Relaxed surfaces of AcFeNiGe2 (I-4m2)

Miller indices refer to the conventional cell with roughly a = 4.2 Å, c = 10.6 Å. A slab's termination, or an adsorbate's site, needn't be the most stable one. Unless it was free, the lattice is the bulk crystal's, which may come from another functional.

A (001) slab (8 Ac, 8 Fe, 16 Ge and 8 Ni atoms, net moment 0.5 μB), relaxed in r2SCAN:
40
Lattice="6.021 0 0 0 12.1014 0 0 0 26.2206" pbc="T T F"
Ac 3.015 3.122 8.188
Ac 6.016 12.005 8.188
Ge 2.996 0.058 9.233
Ge 0.014 2.967 9.233
Ge 3.045 6.026 9.514
Ge 5.987 9.101 9.514
Fe 1.505 1.513 10.505
Ni 4.516 1.513 10.473
Ni 1.466 4.479 10.514
Fe 4.627 4.513 10.489
Fe 1.505 7.563 10.5
Ni 1.545 10.647 10.514
Fe 4.404 10.614 10.489
Ni 4.516 7.563 10.579
Ge 5.999 0.003 11.623
Ge 3.032 3.023 11.623
Ge 0.029 6.048 11.621
Ge 2.981 9.079 11.621
Ac 3.014 0.001 13.121
Ac 6.018 3.024 13.121
Ac 3.007 6.052 13.099
Ac 0.003 9.075 13.099
Ge 3.04 3.028 14.6
Ge 0.022 6.054 14.598
Ge 2.989 9.073 14.598
Ge 5.992 12.099 14.6
Ni 1.505 1.513 15.641
Fe 4.516 1.513 15.72
Fe 1.617 4.563 15.731
Ni 4.476 4.597 15.706
Ni 1.505 7.563 15.747
Fe 4.516 7.563 15.716
Ni 4.555 10.53 15.706
Fe 1.394 10.564 15.731
Ge 0.034 3.05 16.707
Ge 2.976 12.077 16.707
Ge 3.025 6.109 16.988
Ge 6.007 9.018 16.988
Ac 0.005 5.954 18.032
Ac 3.006 9.173 18.032

A (001) slab (4 Ac, 4 Fe, 8 Ge and 4 Ni atoms), relaxed in r2SCAN with the first 10 atoms held:
20
Lattice="6.021 0 0 0 6.0507 0 0 0 24.7435" pbc="T T F"
Fe 1.505 1.513 10.505
Ni 4.516 1.513 10.505
Ni 1.505 4.538 10.505
Fe 4.516 4.538 10.505
Ge 0 0 11.633
Ge 3.011 3.025 11.633
Ac 3.011 0 13.11
Ac 0 3.025 13.11
Ge 0 0 14.587
Ge 3.011 3.025 14.587
Ac 0 0 8.183
Ac 3.011 3.025 8.183
Ge 3.011 0 9.294
Ge 0 3.025 9.294
Ni 1.505 1.513 15.65
Fe 4.516 1.513 15.697
Fe 1.505 4.538 15.697
Ni 4.516 4.538 15.65
Ge 3.011 0 16.672
Ge 0 3.025 16.672

A (103) slab (8 Ac, 8 Fe, 16 Ge and 8 Ni atoms), relaxed in r2SCAN with the first 20 atoms held:
40
Lattice="8.5336 0 0 -2.1662 8.2566 0 0 0 25.2292" pbc="T T F"
Fe 1.075 2.467 10.594
Fe -0.008 6.595 10.594
Ge 3.367 3.057 11.066
Ge 2.284 7.185 11.066
Ac 6.414 1.639 11.268
Ac 5.331 5.768 11.268
Ge 0.928 0.222 11.469
Ge -0.155 4.35 11.469
Ni 3.22 0.812 11.941
Ni 2.137 4.941 11.941
Fe 4.282 3.286 13.288
Fe 3.199 7.415 13.288
Ge 6.575 3.877 13.76
Ge 5.491 8.005 13.76
Ac 1.088 2.459 13.962
Ac 0.005 6.587 13.962
Ge 4.135 1.041 14.163
Ge 3.052 5.17 14.163
Ni 6.427 1.632 14.635
Ni 5.344 5.76 14.635
Fe 6.453 1.651 8.198
Fe 5.37 5.78 8.198
Ge 0.186 2.232 8.418
Ge -0.897 6.36 8.418
Ac 3.072 0.781 8.635
Ac 1.989 4.909 8.635
Ge 5.011 3.481 8.807
Ge 3.928 7.609 8.807
Ni 7.352 4.079 9.244
Ni 6.269 8.207 9.244
Fe 0.077 0 16.037
Fe -1.006 4.128 16.037
Ac 4.275 3.287 16.61
Ac 3.192 7.415 16.61
Ge 2.379 0.601 16.663
Ge 1.296 4.729 16.663
Ni 0.959 2.435 16.791
Ni -0.124 6.563 16.791
Ge 7.238 1.85 16.87
Ge 6.155 5.978 16.87

A (105) slab (12 Ac, 12 Fe, 24 Ge and 12 Ni atoms, net moment 0.1 μB), relaxed in r2SCAN with the first 22 atoms held:
60
Lattice="8.536 0 0 -2.0815 11.8741 0 0 0 27.0366" pbc="T T F"
Ac 0 4.573 11.646
Ac 4.268 4.573 11.646
Ge 2.145 7.138 12.036
Ge 6.413 7.138 12.036
Fe 2.155 9.551 12.114
Fe 6.423 9.551 12.114
Ni 0.011 7.633 13.05
Ni 4.279 7.633 13.05
Ge 0.021 10.046 13.127
Ge 4.289 10.046 13.127
Ac -0.021 0.737 13.518
Ac 4.247 0.737 13.518
Ge 2.124 3.303 13.909
Ge 6.392 3.303 13.909
Fe 2.134 5.716 13.986
Fe 6.402 5.716 13.986
Ni -0.011 3.798 14.923
Ni 4.258 3.798 14.923
Ge 0 6.211 15
Ge 4.268 6.211 15
Ac 2.145 8.776 15.391
Ac 6.413 8.776 15.391
Ac 6.39 0.594 8.174
Ge 0.047 2.848 8.435
Ge 4.219 2.848 8.449
Fe 0.002 5.188 8.614
Fe 4.273 5.188 8.618
Ni 2.131 3.519 9.389
Ni 6.406 3.519 9.353
Ge 2.135 5.952 9.392
Ge 6.408 5.951 9.405
Ac 0.015 8.462 9.845
Ac 4.284 8.425 9.89
Ge 2.155 10.897 10.099
Ge 6.423 10.903 10.105
Fe 0.034 1.419 10.324
Fe 4.196 1.407 10.335
Ni 0.021 11.468 11.165
Ni 4.287 11.473 11.162
Ge 2.116 2.012 11.278
Ge 6.385 2.013 11.253
Ge 0.029 11.33 15.811
Ge 4.3 11.348 15.824
Fe 2.122 1.865 15.937
Fe 6.408 1.897 15.863
Ni -0.006 0.105 16.716
Ni 4.236 0.097 16.717
Ge -0.03 2.485 16.979
Ge 4.286 2.481 16.967
Ac 2.136 4.968 17.191
Ac 6.398 4.996 17.157
Ge 0.011 7.42 17.832
Fe 0.008 9.868 17.755
Fe 4.274 9.855 17.786
Ge 4.273 7.427 17.888
Ni 2.137 8.239 18.204
Ni 6.414 8.242 18.203
Ge 2.123 10.515 18.606
Ge 6.435 10.519 18.598
Ac 6.37 0.963 18.901

A (116) slab (8 Ac, 8 Fe, 16 Ge and 8 Ni atoms), relaxed in r2SCAN:
40
Lattice="6.0507 0 0 0 10.4267 0 0 0 26.7804" pbc="T T F"
Ge 0.027 7.194 8.016
Ac 6.05 10.38 8.224
Fe 4.724 5.285 8.27
Ge 0.026 3.242 8.353
Ni 1.222 5.267 8.562
Ge 3.032 9.823 9.31
Ac 3.023 2.671 9.601
Fe 1.643 7.885 9.616
Ni 4.451 7.886 9.636
Ge 3.039 5.974 9.852
Ge 6.048 1.967 10.814
Ni 1.487 0.082 11.09
Fe 4.542 0.058 11.073
Ac 0.008 5.277 11.204
Ge 0.012 8.623 11.275
Ge 3.028 4.48 12.419
Fe 1.502 2.611 12.613
Ni 4.548 2.607 12.61
Ac 3.017 7.86 12.633
Ge 3.028 0.757 12.792
Ge 0.002 7.078 13.988
Ac 6.043 10.402 14.147
Ni 1.523 5.228 14.17
Fe 4.528 5.224 14.168
Ge 0.002 3.355 14.361
Ge 3.037 9.639 15.505
Ac 3.034 2.558 15.576
Fe 1.517 7.777 15.707
Ni 4.513 7.753 15.69
Ge 3.022 5.869 15.967
Ge 0.014 1.861 16.929
Ni 1.426 10.376 17.145
Ac 6.049 5.164 17.18
Fe 4.668 10.377 17.164
Ge 0.007 8.438 17.47
Ni 4.248 2.568 18.218
Ge 3.051 4.593 18.427
Fe 1.699 2.55 18.51
Ac 3.024 7.882 18.556
Ge 3.053 0.641 18.765
